Relaxed surfaces of WHg3Cd8Te12 (P1)

Miller indices refer to the conventional cell with roughly a = 10.3 Å, b = 8.0 Å, c = 10.3 Å, alpha = 82.6°, beta = 84.2°, gamma = 82.6°. A slab's termination, or an adsorbate's site, needn't be the most stable one. Unless it was free, the lattice is the bulk crystal's, which may come from another functional.

A (101) slab (32 Cd, 12 Hg, 48 Te and 4 W atoms), relaxed in r2SCAN+rVV10 with the first 48 atoms held:
96
Lattice="8.0219 0 0 0.79 27.3537 0 0 0 27.2013" pbc="T T F"
Cd 7.148 3.144 11.24
Cd 3.021 5.379 11.249
Cd 7.543 16.821 11.24
Cd 3.416 19.056 11.249
W 2.863 0.842 11.27
Hg 7.101 7.771 11.273
Cd 3.091 10.024 11.322
Cd 7.011 12.301 11.285
W 3.258 14.519 11.27
Hg 7.496 21.448 11.273
Cd 3.486 23.701 11.322
Cd 7.406 25.978 11.285
Te 5.437 1.05 12.13
Te 5.72 5.431 12.095
Te 1.734 12.425 12.07
Te 5.832 14.727 12.13
Te 6.115 19.108 12.095
Te 2.129 26.102 12.07
Te 1.746 7.71 12.242
Te 2.141 21.386 12.242
Te 1.726 3.076 12.327
Te 5.736 10.018 12.307
Te 2.121 16.753 12.327
Te 6.131 23.695 12.307
Hg 5.617 5.427 14.874
Hg 1.792 12.43 14.906
Hg 6.012 19.104 14.874
Hg 2.187 26.107 14.906
Cd 5.438 0.959 14.98
Cd 5.833 14.636 14.98
Cd 1.742 7.776 15.075
Cd 5.775 10.009 15.148
Cd 2.137 21.453 15.075
Cd 6.17 23.686 15.148
Cd 1.532 3.291 15.152
Cd 1.927 16.968 15.152
Te 0.073 1.028 15.949
Te 0.455 10.133 15.935
Te 4.438 12.375 15.933
Te 0.468 14.705 15.949
Te 0.85 23.81 15.935
Te 4.833 26.052 15.933
Te 4.198 3.268 16.019
Te 0.204 5.602 15.991
Te 4.593 16.945 16.019
Te 0.599 19.279 15.991
Te 4.398 7.714 16.088
Te 4.793 21.391 16.088
Hg 0.323 5.471 5.617
Hg 0.718 19.147 5.617
Hg 4.347 12.386 5.834
Hg 4.742 26.063 5.834
Te 7.254 3.228 8.439
Te 2.832 5.352 8.449
Te 7.649 16.905 8.439
Te 3.227 19.029 8.449
Cd 0.213 0.642 8.531
Cd 4.501 3.165 8.511
Te 7.235 7.362 8.487
Cd 4.466 7.624 8.454
Cd 0.498 9.813 8.452
Te 3.248 10.118 8.507
Te 6.979 12.137 8.471
Cd 0.608 14.319 8.531
Cd 4.896 16.842 8.511
Te 7.63 21.039 8.487
Cd 4.861 21.3 8.454
Cd 0.893 23.49 8.452
Te 3.643 23.795 8.507
Te 7.374 25.813 8.471
Te 3.07 0.659 8.679
Te 3.465 14.336 8.679
W 4.223 7.831 18.721
Cd 8.156 10.195 18.736
W 4.618 21.508 18.721
Cd 8.551 23.872 18.736
Cd 7.959 5.472 18.799
Cd 4.653 12.667 18.779
Cd 8.355 19.148 18.799
Cd 5.048 26.344 18.779
Hg 0.159 0.987 18.893
Cd 4.364 3.111 18.886
Hg 0.554 14.664 18.893
Cd 4.759 16.788 18.886
Te 3.085 10.014 19.364
Te 3.48 23.691 19.364
Te 2.925 5.757 19.456
Te 3.32 19.434 19.456
Te 6.639 7.879 19.723
Te 7.034 21.556 19.723
Te 2.779 1.048 19.911
Te 3.174 14.725 19.911
Te 6.893 3.265 20.03
Te 7.162 12.433 19.965
Te 7.288 16.942 20.03
Te 7.557 26.11 19.965
